Relaxed structures: amorphous Sb34Ge16Se50

A learned potential made each cell by melting and quenching, and DFT then relaxed it at 0 K.

A cell of the glass, with its volume free (16 Ge, 34 Sb and 50 Se atoms), relaxed in r2SCAN+rVV10:
100
Lattice="14.3614 0 0 0 14.3614 0 0 0 14.3614" pbc="T T T"
Sb 5.222 13.225 0.085
Se 8.317 6.059 0.172
Se 13.436 2.715 0.333
Se 6.139 2.84 0.5
Sb 4.786 6.681 0.924
Sb 1.745 11.606 1.013
Ge 1.205 3.641 1.288
Se 11.529 12.317 1.523
Ge 6.253 0.754 1.715
Sb 8.966 0.366 1.785
Se 0.759 14.008 1.805
Se 10.524 3.973 2.046
Sb 12.316 9.751 2.049
Se 7.872 10.41 2.122
Se 4.038 12.101 2.216
Sb 2.471 7.712 2.292
Se 12.899 6.871 2.788
Se 4.333 3.719 3.099
Ge 12.854 0.64 3.164
Sb 5.107 8.42 3.224
Sb 4.158 1.122 3.42
Ge 7.316 5.117 3.403
Ge 11.097 5.59 3.648
Se 0.2 9.996 3.592
Sb 6.824 12.177 3.676
Sb 9.924 2.195 3.848
Ge 11.014 12.202 3.815
Sb 1.477 5.735 4.094
Se 9.2 6.911 4.192
Se 10.897 9.922 4.318
Se 14.324 2.231 4.398
Se 9.049 13.344 4.638
Se 7.85 3.312 5.002
Se 5.75 6.561 5.047
Sb 14.035 7.881 5.035
Se 12.735 13.343 4.969
Sb 3.824 4.728 5.467
Se 5.547 0.576 5.571
Se 11.701 4.655 5.74
Se 1.981 13.115 5.744
Se 6.297 10.732 5.759
Se 2.34 9.434 6.245
Sb 0.207 0.996 6.656
Sb 8.547 9.576 6.672
Sb 9.69 6.018 6.827
Ge 3.654 0.035 6.917
Se 2.519 2.118 7.192
Se 10.302 1.704 7.469
Ge 1.589 11.39 7.512
Sb 10.166 11.855 7.552
Se 11.158 8.005 7.659
Sb 4.217 8.38 7.685
Sb 7.643 13.195 7.744
Se 13.59 11.051 7.771
Se 6.128 4.472 8.23
Ge 12.893 6.211 8.336
Se 2.659 6.33 8.277
Se 14.005 3.174 8.465
Se 7.278 9.208 8.893
Ge 11.692 2.852 8.965
Se 4.306 13.58 9.007
Se 10.887 5.021 9.38
Sb 8.875 0.724 9.506
Ge 4.297 5.131 9.541
Sb 6.305 2.089 9.662
Ge 11.784 13.834 9.736
Ge 2.483 11.935 9.849
Se 0.052 13.914 9.842
Se 4.01 9.855 9.94
Sb 14.269 10.046 10.103
Sb 7.174 11.597 10.1
Sb 9.911 10.66 10.235
Se 3.071 3.33 10.592
Se 14.042 6.778 10.599
Ge 0.068 1.814 10.725
Se 11.85 1.752 11.092
Se 9.164 7.085 11.177
Se 4.969 6.562 11.36
Se 7.201 3.76 11.488
Sb 2.818 8.077 11.546
Se 11.084 12.513 11.709
Se 6.581 0.124 11.922
Sb 12.122 8.467 11.919
Sb 13.703 4.712 12.248
Sb 13.932 11.935 12.245
Sb 9.842 5.062 12.676
Sb 6.545 9.779 12.68
Sb 3.691 4.139 12.981
Se 2.259 12.445 12.953
Ge 7.436 1.997 13.069
Ge 8.492 8.081 13.267
Se 14.016 9.511 13.49
Se 1.435 5.535 13.689
Se 12.107 6.208 13.714
Sb 0.488 0.697 13.773
Se 9.61 1.674 13.914
Se 10.313 9.433 13.914
Sb 4.061 9.166 13.98
Se 2.807 1.921 14.269
Sb 7.784 11.827 14.302

A cell of the glass, with its volume free (16 Ge, 34 Sb and 50 Se atoms), relaxed in r2SCAN+rVV10:
100
Lattice="14.4645 0 0 0 14.4645 0 0 0 14.4645" pbc="T T T"
Ge 5.859 4.873 0.137
Sb 3.666 9.973 0.166
Se 9.645 6.973 0.261
Se 2.197 14.068 0.275
Se 14.225 11.332 0.363
Se 3.844 3.67 0.599
Se 12.799 4.158 0.625
Sb 4.712 13.314 0.626
Ge 2.301 7.745 0.907
Sb 9.354 4.503 0.954
Ge 0.447 2.851 1.095
Se 10.512 1.061 1.237
Se 0.037 7.994 1.575
Sb 11.459 9.413 1.584
Se 7.748 13.709 1.559
Se 7.424 9.957 1.738
Se 11.007 12 2.017
Se 7.072 4.688 2.145
Sb 1.121 12.657 2.177
Se 3.137 10.995 2.487
Sb 9.043 8.119 2.593
Ge 3.279 4.594 2.715
Se 3.945 6.936 2.683
Sb 5.707 0.492 2.758
Se 13.811 1.17 2.896
Se 0.93 4.502 2.914
Ge 11.5 1.977 3.218
Sb 8.452 11.836 3.155
Sb 10.617 4.503 3.591
Se 2.783 0.399 3.838
Se 4.581 3.451 4.306
Se 8.615 3.058 4.513
Se 1.259 8.882 4.712
Se 5.947 13.293 4.739
Se 12.41 9.513 4.765
Sb 10.249 0.355 4.917
Sb 0.824 2.015 4.978
Ge 3.364 7.763 5.059
Se 5.013 9.502 5.075
Sb 12.478 12.96 5.139
Sb 13.831 7.273 5.499
Sb 10.03 9.355 5.893
Se 12.956 3.299 6.114
Se 1.45 5.224 6.067
Sb 3.973 14.343 6.123
Ge 5.158 4.813 6.216
Se 7.271 6.073 6.224
Sb 1.981 12.226 6.245
Ge 8.094 3.883 6.699
Se 10.548 6.869 6.801
Sb 0.009 14.242 6.83
Se 10.79 12.205 6.972
Ge 3.348 6.27 7.152
Sb 11.351 1.536 7.286
Se 6.051 2.886 7.384
Sb 5.579 9.15 7.615
Sb 6.081 11.999 7.863
Se 14.109 7.687 8.126
Se 2.193 2.456 8.208
Sb 0.142 4.151 8.17
Se 9.794 3.442 8.288
Sb 2.767 8.882 8.393
Ge 12.691 11.263 8.444
Ge 11.847 7.456 8.736
Sb 8.783 9.257 8.735
Sb 1.732 11.498 9.03
Sb 8.341 11.984 9.625
Se 13.235 2.005 9.744
Ge 4.209 12.088 9.718
Ge 0.086 14.286 9.713
Se 11.243 9.562 9.775
Sb 8.799 6.309 9.942
Se 5.414 6.354 9.95
Se 7.486 1.091 10.329
Sb 3.353 3.552 10.312
Se 1.675 5.573 10.301
Se 12.613 12.799 10.377
Se 11.378 5.966 10.52
Se 4.068 14.216 10.746
Sb 10.008 0.686 10.954
Sb 3.342 7.65 10.962
Se 4.83 10.503 11.413
Ge 6.199 14.183 11.821
Sb 14.173 3.064 11.937
Ge 6.906 6.11 11.855
Se 0.433 9.135 11.886
Se 2.119 2.195 12.145
Sb 7.108 11.667 12.224
Se 10.335 2.977 12.305
Se 6.757 3.844 12.677
Sb 1.564 11.265 12.981
Se 9.282 13.66 12.984
Se 13.464 0.885 13.266
Sb 14.068 7.237 13.547
Se 10.707 9.91 13.507
Sb 11.495 12.346 13.727
Se 5.639 0.938 13.789
Se 1.907 5.999 13.789
Se 5.802 7.132 13.786
Ge 11.727 2.268 14.074

A cell of the glass, with its volume free (16 Ge, 34 Sb and 50 Se atoms), relaxed in r2SCAN+rVV10:
100
Lattice="14.4134 0 0 0 14.4134 0 0 0 14.4134" pbc="T T T"
Se 3.345 3.896 0.117
Se 4.047 11.058 0.12
Se 0.176 0.759 0.17
Ge 4.896 5.839 0.155
Se 12.007 7.636 0.226
Sb 0.218 10.266 0.222
Ge 5.558 0.329 0.645
Sb 9.429 13.706 0.761
Se 3.246 0.199 0.864
Se 6.212 2.732 0.945
Ge 7.067 10.802 0.893
Sb 0.886 4.136 0.993
Sb 9.55 7.903 1.41
Se 1.131 6.731 1.509
Se 9.489 10.451 1.621
Se 8.642 4.796 1.922
Sb 2.822 9.707 2.179
Ge 14.133 0.269 2.488
Se 12.565 4.687 2.505
Ge 13.192 7.232 2.513
Se 6.682 13.926 2.488
Sb 8.191 2.229 2.693
Sb 4.569 7.286 2.708
Sb 4.59 3.372 3.049
Sb 12.751 11.075 2.993
Se 11.925 0.83 3.142
Se 0.41 12.592 3.329
Sb 3.478 0.613 3.446
Se 6.858 8.383 3.374
Ge 6.473 11.059 3.392
Ge 10.369 5.139 3.46
Se 1.129 1.82 3.63
Se 4.061 11.239 3.799
Se 10.457 7.495 3.899
Sb 10.716 13.019 3.887
Se 1.417 8.069 4.59
Se 6.574 2.768 4.695
Se 10.109 3.638 5.244
Sb 12.713 3.276 5.502
Sb 3.788 7.124 5.571
Se 12.787 10.207 5.618
Se 2.942 4.617 5.669
Se 9.224 10.676 5.691
Sb 7.889 8.26 5.916
Se 6.289 13.463 5.876
Ge 0.627 9.598 6.227
Se 13.148 5.709 6.268
Se 6.589 5.868 6.645
Se 2.018 11.473 6.573
Sb 13.844 14.245 6.643
Sb 11.41 12.744 6.686
Ge 7.381 11.583 6.833
Se 9.74 0.503 6.891
Se 3.346 1.248 6.925
Se 5.899 9.725 6.894
Sb 4.833 3.491 7.14
Sb 4.973 14.011 8.05
Sb 12.364 1.846 8.084
Sb 11.598 6.464 8.225
Se 0.512 2.736 8.317
Se 0.259 8.535 8.307
Sb 0.649 12.495 8.615
Sb 9.639 4.324 8.812
Ge 0.755 5.296 8.791
Sb 12.951 10.45 8.802
Ge 8.521 0.017 8.851
Ge 7.522 6.084 8.872
Se 6.625 1.447 9.02
Se 3.651 7.367 9.058
Se 8.258 8.425 9.066
Se 7.923 12.134 9.1
Sb 3.751 9.948 9.488
Se 4.285 3.948 9.95
Se 13.18 5.702 10.167
Sb 5.446 6.22 10.608
Sb 1.074 1.841 10.758
Sb 10.139 7.891 10.819
Se 9.742 0.389 10.872
Sb 12.643 1.855 11.176
Sb 1.915 4.565 11.207
Se 5.742 9.887 11.163
Se 1.864 9.821 11.349
Se 13.665 12.648 11.488
Sb 10.352 4.343 11.644
Sb 12.987 10.085 11.844
Se 10.315 10.208 11.958
Sb 8.345 2.234 12.103
Se 8.681 6.38 12.363
Sb 1.749 11.926 12.873
Se 6.019 14.05 12.852
Ge 12.827 14.371 13.125
Se 3.356 7.344 13.243
Ge 4.812 9.246 13.225
Sb 7.899 12.276 13.159
Se 13.873 4.499 13.297
Ge 0.753 7.727 13.603
Se 9.771 1.73 14.247
Se 6.828 8.582 14.253
Ge 11.687 5.06 14.393
Se 11.719 12.688 14.382

A cell of the glass, with its volume free (16 Ge, 34 Sb and 50 Se atoms), relaxed in r2SCAN+rVV10:
100
Lattice="14.3782 0 0 0 14.3782 0 0 0 14.3782" pbc="T T T"
Sb 5.625 1.01 0.045
Se 5.712 4.299 0.176
Se 0.965 9.857 0.203
Se 8.846 12.97 0.345
Sb 5.413 10.56 0.487
Sb 13.04 8.654 0.587
Se 11.196 1.13 0.692
Se 0.309 2.052 0.89
Se 11.566 10.784 1.009
Sb 0.589 12.294 1.016
Ge 12.538 3.029 1.097
Sb 5.217 6.752 1.055
Sb 10.851 6.203 1.245
Se 0.898 6.195 1.254
Se 8.513 5.164 1.509
Sb 7.745 9.386 1.731
Sb 2.197 3.535 1.909
Se 7.347 1.254 1.998
Se 3.719 1.153 2.087
Se 5.182 12.246 2.53
Ge 11.478 13.855 2.56
Ge 9.407 3.154 2.653
Sb 3.121 9.576 2.876
Se 11.895 4.191 3.066
Se 13.267 8.489 3.202
Sb 7.679 11.856 3.242
Se 4.202 6.067 3.351
Sb 5.581 2.27 3.647
Sb 1.296 7.451 3.572
Se 13.414 0.424 3.87
Sb 1.913 12.009 3.868
Se 9.732 0.236 4.243
Se 8.854 7.311 4.541
Se 10.537 10.747 4.512
Sb 0.217 4.34 4.693
Sb 5.074 8.306 4.699
Se 8.701 3.63 5.091
Se 2.072 1.067 5.183
Se 5.955 0.334 5.312
Sb 14.086 10.765 5.283
Ge 10.557 2.185 5.616
Se 6.948 10.758 5.607
Ge 8.92 9.412 5.651
Ge 13.141 2.172 5.766
Sb 13.213 13.423 6.121
Sb 10.313 12.829 6.16
Ge 1.951 3.162 6.333
Sb 13.595 6.564 6.328
Se 3.47 12.004 6.578
Se 3.447 7.828 6.712
Se 4.231 3.639 6.914
Sb 9.18 6.258 6.949
Se 11.628 5.11 7.066
Ge 4.846 1.311 7.198
Sb 2.564 14.288 7.524
Sb 1.443 10.548 7.621
Se 9.928 1.242 7.773
Se 9.391 8.731 7.846
Se 0.787 2.571 8.413
Se 0.695 6.411 8.577
Se 12.791 9.369 8.552
Se 6.351 5.938 8.655
Ge 4.854 7.799 8.683
Se 6.6 1.3 8.776
Se 5.897 9.936 8.852
Se 0.327 12.55 9.007
Sb 12.127 0.675 9.091
Se 10.892 12.736 9.59
Ge 12.799 11.353 9.849
Sb 2.513 3.733 10.037
Sb 13.249 5.072 10.139
Ge 0.326 8.605 10.058
Se 10.014 6.108 10.196
Se 3.701 13.548 10.411
Sb 9.169 2.874 10.585
Se 3.492 7.775 10.599
Ge 5.845 2.344 10.809
Sb 5.994 5.093 11.109
Se 11.535 2.113 11.241
Ge 11.048 8.173 11.243
Sb 4.889 10.112 11.22
Se 7.01 12.29 11.446
Sb 3.443 1.469 11.679
Se 13.335 7.158 11.737
Sb 8.639 10.247 11.735
Se 0.612 3.969 11.784
Sb 1.738 12.382 11.754
Se 0.059 14.356 11.928
Se 13.082 10.771 12.094
Se 7.603 1.377 12.159
Sb 8.732 5.138 12.244
Se 6.69 8.651 12.489
Ge 12.853 13.044 13.35
Se 10.033 7.811 13.505
Sb 3.269 4.079 13.612
Se 11.962 4.635 13.812
Ge 6.616 12.771 13.844
Sb 2.7 6.873 13.853
Se 2.768 13.021 14.17
Ge 9.386 10.56 14.348

A cell of the glass, with its volume free (16 Ge, 34 Sb and 50 Se atoms), relaxed in r2SCAN+rVV10:
100
Lattice="14.3629 0 0 0 14.3629 0 0 0 14.3629" pbc="T T T"
Sb 11.126 4.405 0.08
Se 4.121 4.539 0.188
Se 2.535 0.028 0.257
Sb 13.042 2.242 0.365
Ge 12.656 13.268 0.436
Se 2.413 8.305 0.547
Sb 5.018 13.712 0.679
Se 11.062 0.565 0.967
Sb 4.593 6.973 1.014
Sb 9.01 6.831 1.221
Ge 1.602 12.187 1.202
Se 5.615 10.147 1.784
Ge 0.035 5.186 2.05
Sb 2.764 2.031 2.416
Ge 7.564 8.83 2.378
Se 14.004 13.186 2.353
Sb 12.502 7.077 2.487
Se 5.217 1.163 2.551
Se 6.566 4.71 2.706
Se 13.957 9.227 2.694
Se 9.382 10.456 2.659
Sb 8.004 12.759 2.725
Se 13.717 3.03 2.819
Ge 1.726 8.187 2.799
Sb 8.141 2.655 3.345
Se 3.101 12.642 3.27
Se 1.867 5.876 3.405
Se 10.196 4.071 4.183
Se 9.654 13.837 4.411
Sb 1.578 0.262 4.462
Se 3.193 9.006 4.543
Se 7.125 8.013 4.58
Se 6.345 12.276 4.6
Sb 5.08 5.398 4.695
Se 3.408 3.281 4.863
Sb 10.113 7.429 4.952
Sb 10.794 10.253 5.118
Ge 2.441 11.214 5.052
Se 12.747 6.874 5.167
Se 0.161 11.444 5.513
Se 7.058 2.272 5.634
Sb 3.899 0.885 6.08
Sb 13.568 4.025 6.08
Ge 8.044 13.167 6.173
Ge 10.948 3.465 6.397
Se 14.239 1.468 6.625
Sb 7.193 4.756 6.568
Ge 6.72 9.582 6.575
Sb 1.207 7.509 6.846
Se 8.96 10.882 6.849
Se 3.694 11.96 6.947
Sb 10.49 0.998 7.371
Ge 0.354 10.028 7.46
Ge 9.785 7.201 7.612
Se 12.324 10.206 7.82
Sb 2.344 4.261 7.865
Se 7.466 7.628 8.076
Se 10.07 4.85 8.21
Se 3.491 7.891 8.223
Sb 2.003 1.4 8.259
Sb 7.759 0.974 8.376
Sb 5.451 3.69 8.584
Sb 13.933 4.41 8.91
Se 14.103 7.012 8.918
Sb 1.961 11.698 8.98
Se 13.224 13.67 9.229
Sb 11.364 8.345 9.504
Se 5.986 10.801 9.521
Sb 11.886 1.501 9.818
Ge 3.193 5.978 9.78
Se 4.599 0.05 10.023
Se 8.552 13.35 10.01
Se 9.759 10.263 10.206
Se 5.465 5.548 10.387
Se 8.159 2.59 10.537
Sb 3.753 9.813 10.472
Ge 7.615 9.259 10.887
Se 13.872 10.37 11.124
Sb 12.289 12.453 11.286
Sb 5.194 2.133 11.409
Ge 6.189 12.867 11.404
Sb 9.408 6.306 11.527
Sb 9.637 0.717 11.642
Se 2.402 2.692 11.737
Se 2.025 6.692 11.755
Se 11.373 4.65 11.879
Se 13.898 13.844 12.849
Se 3.959 11.398 12.863
Ge 2.395 4.669 12.955
Se 7.8 10.866 12.99
Se 5.547 7.785 13.058
Se 6.501 0.606 13.317
Sb 10.109 8.437 13.415
Sb 7.557 5.267 13.585
Se 12.626 7.638 13.63
Sb 13.821 9.959 13.757
Ge 5.733 10.083 13.752
Se 0.219 4.91 14.046
Se 8.902 3.122 14.327
Se 11.578 11.197 14.313

A cell of the glass, with its volume free (16 Ge, 34 Sb and 50 Se atoms), relaxed in r2SCAN+rVV10:
100
Lattice="14.3934 0 0 0 14.3934 0 0 0 14.3934" pbc="T T T"
Ge 12.838 6.253 0.081
Se 4.629 8.599 0.1
Ge 12.533 9.828 0.105
Ge 10.513 5.379 0.313
Se 0.314 10.924 0.347
Sb 7.72 13.788 0.296
Se 3.353 2.824 0.447
Se 9.055 7.318 0.439
Sb 1.625 7.844 1.147
Se 7.515 10.429 1.133
Ge 8.357 2.916 1.239
Sb 5.653 6.633 1.481
Ge 5.029 1.459 1.71
Sb 5.703 12.253 1.682
Se 1.164 14.249 1.872
Sb 12.966 13.105 2.062
Se 13.691 6.93 2.232
Se 10.398 4.162 2.311
Ge 2.438 3.768 2.394
Se 0.062 3.538 2.456
Se 6.19 3.582 2.693
Se 3.131 6.096 2.65
Sb 12.013 9.409 2.734
Se 10.447 11.797 2.747
Se 8.443 0.797 2.781
Se 12.096 1.1 2.829
Sb 9.762 7.518 3
Se 1.947 9.625 2.992
Sb 7.919 9.741 3.622
Se 5.666 8.384 3.845
Sb 0.497 1.441 3.976
Se 3.005 2.507 4.295
Sb 2.876 12.723 4.449
Se 13.633 12.425 4.525
Sb 7.328 2.258 4.661
Ge 6.873 6.319 4.894
Ge 11.229 12.509 4.909
Sb 10.659 0.805 5.006
Sb 5.11 0.193 5.1
Se 6.963 12.743 5.21
Sb 2.295 8.377 5.263
Se 12.075 7.365 5.499
Sb 12.578 4.767 5.622
Se 0.871 5.145 5.773
Se 4.872 5.121 5.852
Se 9.523 4.425 5.964
Sb 3.629 10.73 6.324
Se 10.434 10.759 6.348
Sb 14.376 9.528 6.6
Sb 1.548 13.908 6.675
Se 12.451 1.534 6.77
Se 7.606 7.767 6.759
Ge 6.352 11.076 6.901
Se 8.532 0.786 7.442
Ge 9.202 6.201 7.528
Sb 4.21 0.601 7.818
Ge 1.53 5.899 7.927
Sb 4.192 6.487 7.905
Sb 6.435 2.561 8.097
Sb 11.478 7.478 8.073
Sb 10.425 2.625 8.247
Se 12.409 5.006 8.249
Sb 1.526 11.466 8.171
Ge 5.593 12.81 8.613
Se 0.554 7.993 8.673
Sb 10.506 11.946 8.659
Se 8.425 4.718 9.299
Se 8.457 10.399 9.276
Sb 1.074 3.774 9.48
Se 4.982 4.6 9.623
Se 12.486 10.664 9.72
Sb 7.786 13.909 9.887
Se 4.321 11.483 10.231
Se 0.17 0.448 10.425
Se 10.771 1.063 10.497
Se 6.705 1.786 10.568
Se 6.369 8.155 10.868
Se 10.24 7.567 11.098
Sb 13.284 4.501 11.226
Ge 12.781 1.804 11.44
Sb 3.106 4.332 11.414
Se 2.835 6.932 11.446
Sb 12.575 12.52 11.602
Se 3.596 0.479 11.66
Sb 8.404 5.826 11.69
Sb 8.554 9.473 11.736
Sb 0.85 11.476 12.231
Ge 4.683 12.813 12.165
Se 7.06 12.641 12.311
Ge 1.415 14.144 12.409
Ge 4.931 7.221 12.565
Se 10.041 4.019 12.83
Se 13.179 8.082 13.012
Se 11.044 11.334 13.436
Se 5.633 5.187 13.507
Se 0.057 4.712 13.578
Se 12.464 0.938 13.667
Se 6.316 1.434 13.99
Se 3.815 12.044 14.247
Sb 0.578 1.551 14.303
